Relaxed structures: P41212 TeO2(101) on R-3m B(10-11)

1 cell of TeO2(101) on 2 of B(10-11), with [010] along [1-210]; the film is strained by +2.5% and −1.9% in the plane and −0.6% along its normal. The learned potential PET-MAD placed the film on the substrate, for up to three pairs of terminations. DFT then relaxed up to 6 Å on each side of the interface, with the rest of the substrate held and the rest of the film rigid, and the same atoms of each slab alone.

The interface (96 B, 40 O and 20 Te atoms), relaxed in r2SCAN+rVV10:
156
Lattice="4.896 0 0 0 8.805 0 0 0 50.4" pbc="T T F"
B 2.449 1.077 7.641
B 0.001 5.48 7.641
B 2.45 2.673 7.689
B 0.002 7.075 7.689
B 0.896 1.88 8.077
B 3.997 1.881 8.078
B 1.549 6.283 8.078
B 3.344 6.282 8.077
B 1.558 0.407 8.936
B 3.336 0.406 8.937
B 0.888 4.809 8.937
B 4.006 4.809 8.936
B 1.574 3.313 9.002
B 3.324 3.313 9.003
B 0.876 7.715 9.003
B 4.022 7.715 9.002
B 1.007 1.838 9.868
B 3.891 1.838 9.869
B 1.443 6.241 9.869
B 3.455 6.24 9.868
B 2.448 0.91 10.353
B 2.448 2.693 10.439
B 0 5.313 10.353
B 0 7.095 10.439
B 0.001 2.365 11.475
B 2.449 6.767 11.475
B 0 4.169 11.568
B 2.448 8.572 11.568
B 1.443 3.222 12.051
B 3.453 3.222 12.051
B 1.005 7.624 12.051
B 3.891 7.624 12.051
B 0.871 1.752 12.898
B 4.025 1.752 12.898
B 1.577 6.155 12.898
B 3.319 6.155 12.898
B 1.577 0.247 12.978
B 3.319 0.247 12.978
B 0.871 4.649 12.978
B 4.025 4.649 12.978
B 1.443 3.18 13.825
B 3.453 3.18 13.825
B 1.005 7.582 13.825
B 3.891 7.582 13.825
B 0 2.237 14.327
B 2.448 6.639 14.327
B 0 4.024 14.419
B 2.448 8.427 14.419
B 2.448 3.739 15.473
B 0 8.141 15.473
B 0 1.123 15.565
B 2.448 5.526 15.565
B 1.443 0.18 16.067
B 3.453 0.18 16.067
B 1.005 4.583 16.067
B 3.891 4.583 16.067
B 1.577 3.114 16.914
B 3.319 3.114 16.914
B 0.871 7.516 16.914
B 4.025 7.516 16.914
B 0.871 1.608 16.994
B 4.025 1.608 16.994
B 1.577 6.01 16.994
B 3.319 6.01 16.994
B 1.443 0.139 17.841
B 3.453 0.139 17.841
B 1.005 4.541 17.841
B 3.891 4.541 17.841
B 2.449 3.598 18.332
B 4.895 8.002 18.349
B 0.002 0.983 18.438
B 2.448 5.388 18.439
B 2.443 0.668 19.511
B 2.449 2.469 19.545
B 4.893 5.11 19.477
B 4.894 6.909 19.601
B 1.005 1.52 20.043
B 3.87 1.528 20.084
B 1.43 5.949 20.079
B 3.467 5.952 20.07
B 1.556 2.966 20.934
B 0.863 4.475 20.903
B 4.027 4.484 20.91
B 1.574 0.067 20.971
B 3.314 0.076 20.999
B 3.321 2.98 20.963
B 0.874 7.362 21.055
B 4.019 7.36 21.06
B 0.91 1.51 21.801
B 1.54 5.876 21.835
B 3.363 5.872 21.825
B 3.962 1.531 21.854
B 2.427 2.396 22.325
B 0.028 4.978 22.339
B 2.429 0.639 22.423
B 0.016 6.717 22.481
O 4.842 4.247 23.594
O 2.429 8.692 23.661
O 4.847 7.191 23.902
Te 1.2 2.864 24.089
Te 3.377 6.249 24.773
Te 1.399 0.241 25.282
O 4.388 2.387 25.369
O 2.048 3.919 25.522
O 2.663 7.613 25.942
O 4.259 5.517 26.277
O 2.375 1.28 26.656
Te 3.296 3.019 26.774
Te 0.727 5.956 27.917
O 0.123 7.735 28.038
O 1.406 3.383 28.055
O 4.38 1.537 28.599
Te 3.36 8.777 28.87
O 4.441 5.083 29.123
O 1.996 6.459 29.505
Te 0.928 2.742 29.737
O 1.929 1.147 29.943
O 2.621 3.72 30.519
O 3.913 8.222 30.612
Te 3.111 5.551 30.736
Te 0.663 8.48 31.912
O 1.467 5.801 32.033
O 0.164 1.505 32.118
O 4.368 4.084 32.716
Te 3.373 2.486 32.911
O 4.441 7.575 33.143
O 1.996 0.147 33.526
Te 0.928 5.235 33.758
O 1.929 3.639 33.964
O 2.621 6.213 34.539
O 3.913 1.91 34.633
Te 3.111 8.044 34.756
Te 0.663 2.167 35.932
O 0.164 3.998 36.139
O 1.467 8.293 36.053
O 4.368 6.577 36.736
Te 3.373 4.979 36.931
O 4.441 1.263 37.164
O 1.996 2.639 37.546
Te 0.928 7.727 37.778
O 1.949 6.132 38.005
O 2.622 8.738 38.53
O 3.92 4.353 38.642
Te 3.127 1.734 38.789
Te 0.692 4.694 39.904
O 0.118 6.464 39.99
O 1.511 1.961 40.184
O 4.606 0.118 40.828
Te 3.369 7.505 41.024
O 4.346 3.853 41.177
O 1.831 5.186 41.616
Te 1.081 1.379 41.95
O 2.235 8.726 42.254
O 3.944 6.517 42.526
O 2.455 2.675 42.719
Te 3.238 4.477 42.663

The strained slab of P41212 TeO2(101) alone (40 O and 20 Te atoms), relaxed in r2SCAN+rVV10:
60
Lattice="4.896 0 0 0 8.805 0 0 0 32" pbc="T T F"
O 4.887 5.052 6.642
Te 0.756 3.253 6.692
O 1.468 1.217 6.817
O 4.681 7.799 7.102
Te 3.525 6.349 7.404
O 4.252 2.562 7.734
O 1.893 3.869 8.146
Te 0.907 0.22 8.313
O 2.143 7.62 8.507
O 3.938 5.764 9.161
O 2.543 1.271 9.355
Te 3.113 3.036 9.432
Te 0.659 6.008 10.562
O 1.453 3.372 10.695
O 0.14 7.8 10.788
O 4.381 1.596 11.33
Te 3.342 0.017 11.548
O 4.426 5.099 11.791
O 1.98 6.475 12.174
Te 0.913 2.758 12.405
O 1.913 1.163 12.611
O 2.605 3.736 13.187
O 3.897 8.238 13.28
Te 3.095 5.567 13.404
Te 0.647 8.496 14.58
O 1.451 5.816 14.701
O 0.148 1.521 14.786
O 4.352 4.1 15.384
Te 3.357 2.502 15.579
O 4.426 7.591 15.811
O 1.98 0.163 16.194
Te 0.913 5.251 16.426
O 1.913 3.655 16.632
O 2.605 6.229 17.207
O 3.897 1.926 17.301
Te 3.095 8.06 17.424
Te 0.647 2.183 18.6
O 1.451 8.309 18.721
O 0.148 4.014 18.807
O 4.352 6.593 19.404
Te 3.357 4.995 19.599
O 4.426 1.279 19.832
O 1.98 2.655 20.214
Te 0.913 7.744 20.446
O 1.933 6.148 20.673
O 2.607 8.754 21.198
O 3.905 4.369 21.31
Te 3.112 1.75 21.457
Te 0.676 4.71 22.572
O 0.102 6.48 22.658
O 1.495 1.977 22.852
O 4.59 0.135 23.496
Te 3.353 7.521 23.692
O 4.331 3.869 23.845
O 1.816 5.202 24.284
Te 1.065 1.395 24.618
O 2.22 8.742 24.922
O 3.928 6.533 25.194
Te 3.222 4.493 25.331
O 2.439 2.69 25.387
